Relaxed structures from a DFT study of interstitial O in amorphous In-Ga oxide (In:Ga = 3:1)

They can include metastable forms and reference structures, such as a clean host or a free molecule. Learned potentials proposed many of the starting structures, and made any amorphous part.

A periodic cell (Ga18In54O109, charge -2), relaxed in HSE06:
181
Lattice="13.2113 0 0 0 13.2113 0 0 0 13.2113" pbc="T T T"
In 5.101 2.707 0.094
In 6.224 7.585 0.151
O 1.769 12.089 0.29
O 11.666 1.189 0.428
O 12.126 8.813 0.512
O 1.06 1.499 0.611
O 3.095 3.611 0.631
O 9.58 3.664 0.622
In 8.428 10.03 0.633
In 7.807 0.455 0.785
In 5.388 11.077 0.809
O 7.668 6.097 0.892
O 1.567 6.801 0.901
In 0.599 10.494 1.131
O 12.195 5.605 1.158
In 2.766 0.317 1.335
O 5.903 4.042 1.41
O 7.25 11.744 1.388
In 10.983 12.243 1.401
In 3.164 8.116 1.455
Ga 12.912 1.782 1.849
O 7.479 8.495 1.824
O 5.096 7.027 1.901
O 10.138 7.218 1.91
O 4.583 9.643 2.015
O 6.707 1.588 2.126
O 9.383 0.137 2.22
Ga 0.4 6.301 2.2
O 4.43 12.42 2.183
In 10.719 4.694 2.272
O 9.675 10.531 2.277
Ga 2.67 3.357 2.368
Ga 5.107 5.313 2.496
Ga 8.422 6.796 2.459
O 12.293 10.815 2.549
In 11.208 8.987 2.571
O 1.977 9.939 2.553
O 11.664 2.886 2.72
O 12.246 0.32 2.842
O 3.615 1.735 2.78
In 7.325 3.411 2.993
O 1.109 2.551 3.088
O 8.851 4.954 3.107
O 12.893 7.759 3.144
O 3.512 4.745 3.16
In 5.995 8.677 3.287
O 2.651 7.441 3.445
O 1.773 12.64 3.37
In 5.505 0.545 3.504
Ga 8.776 11.805 3.459
O 0.786 5.205 3.645
In 3.486 11.089 3.637
In 10.569 1.256 3.827
O 6.277 4.98 3.887
In 13.047 12.024 4.067
O 7.986 7.473 4.202
In 1.313 8.852 4.224
O 8.845 2.448 4.256
In 2.345 1.136 4.398
O 11.312 5.051 4.411
O 7.326 12.8 4.362
O 5.462 10.396 4.529
O 10.21 12.456 4.492
In 13.013 3.575 4.552
O 10.76 8.49 4.573
In 2.545 5.816 4.742
O 8.39 10.343 4.702
O 6.024 2.186 4.845
O 5.348 7.534 4.882
In 12.068 6.93 4.985
O 4.013 13.147 4.998
Ga 9.057 8.694 5.118
O 2.833 9.929 5.248
O 0.132 10.325 5.193
In 9.759 4.007 5.432
O 11.454 2.446 5.478
In 6.807 6.204 5.511
O 3.11 3.753 5.613
O 0.78 7.332 5.674
In 7.74 1.265 5.755
O 1.15 1.923 5.827
Ga 4.849 3.171 5.878
In 6.933 11.178 5.92
In 4.479 8.985 6.011
O 12.469 12.769 5.961
O 8.708 5.589 6.439
In 10.366 12.122 6.51
O 0.475 4.364 6.56
O 5.841 4.546 6.588
O 3.243 6.566 6.594
O 9.42 0.673 6.846
O 11.399 6.34 6.927
O 9.063 8.415 6.939
O 8.538 2.964 6.991
O 6.37 13.036 6.957
In 12.729 1.305 7.065
Ga 1.963 3.256 7.092
In 0.35 11.075 7.074
In 4.26 13.153 7.115
O 6.079 9.74 7.199
O 4.263 2.007 7.267
In 1.791 7.902 7.408
O 8.52 11.349 7.547
Ga 12.74 5.383 7.732
O 6.37 6.835 7.697
Ga 9.791 6.883 7.689
O 11.419 10.934 7.825
O 2.906 11.787 7.751
In 4.574 5.689 7.926
O 3.553 8.908 7.876
In 7.652 4.536 8.083
O 0.506 9.316 8.191
Ga 9.584 1.881 8.317
O 1.041 2.165 8.436
O 0.316 12.78 8.397
O 11.411 1.956 8.52
O 2.999 4.192 8.486
Ga 6.472 8.481 8.486
O 0.684 6.527 8.647
In 9.64 9.846 8.569
Ga 3.763 10.51 8.797
In 7.204 12.627 8.852
O 8.95 5.971 9.132
O 5.907 4.251 9.173
O 11.962 4.611 9.171
O 10.595 7.992 9.156
In 4.411 2.654 9.297
O 5.231 11.617 9.371
O 8.778 0.681 9.55
Ga 1.56 0.446 9.566
O 8.815 3.275 9.566
In 12.652 8.115 9.631
O 7.916 9.005 9.572
O 3.361 0.838 9.76
O 6.041 1.261 9.776
In 12.379 11.588 9.797
In 12.811 2.855 10.013
In 2.078 5.502 10.018
O 4.113 6.269 9.979
O 5.368 8.714 9.968
In 10.249 4.631 10.294
O 10.325 10.816 10.309
O 3.097 9.809 10.365
O 1.957 7.395 10.847
In 8.709 7.475 10.778
Ga 3.768 8.05 10.841
O 7.524 11.951 10.822
O 1.172 12.185 10.767
In 7.632 2.05 10.927
O 12.796 9.786 10.865
In 6.213 10.36 10.88
O 11.617 13.152 10.936
O 0.849 1.503 11.033
In 5.641 5.141 11.027
O 1.125 4.095 11.07
In 9.58 12.621 11.126
In 4.848 0.171 11.195
O 11.226 3.166 11.415
O 4.312 3.483 11.352
O 6.883 6.695 11.542
O 12.29 7.039 11.481
O 9.61 5.791 11.93
In 2.441 10.972 11.86
O 7.147 3.853 11.987
In 2.187 2.724 12.214
In 11.164 10.027 12.154
O 4.58 11.534 12.156
In 0.011 0.101 12.366
O 9.05 1.198 12.383
O 9.565 8.581 12.418
O 6.349 1.126 12.525
In 0.739 7.745 12.473
O 4.251 7.837 12.636
O 3.655 1.15 12.761
Ga 10.484 2.333 12.844
O 6.626 9.652 12.788
Ga 8.331 4.824 13.008
O 9.706 11.492 12.962
O 1.857 9.37 13.091
In 10.989 6.99 13.161
O 12.374 11.566 13.184
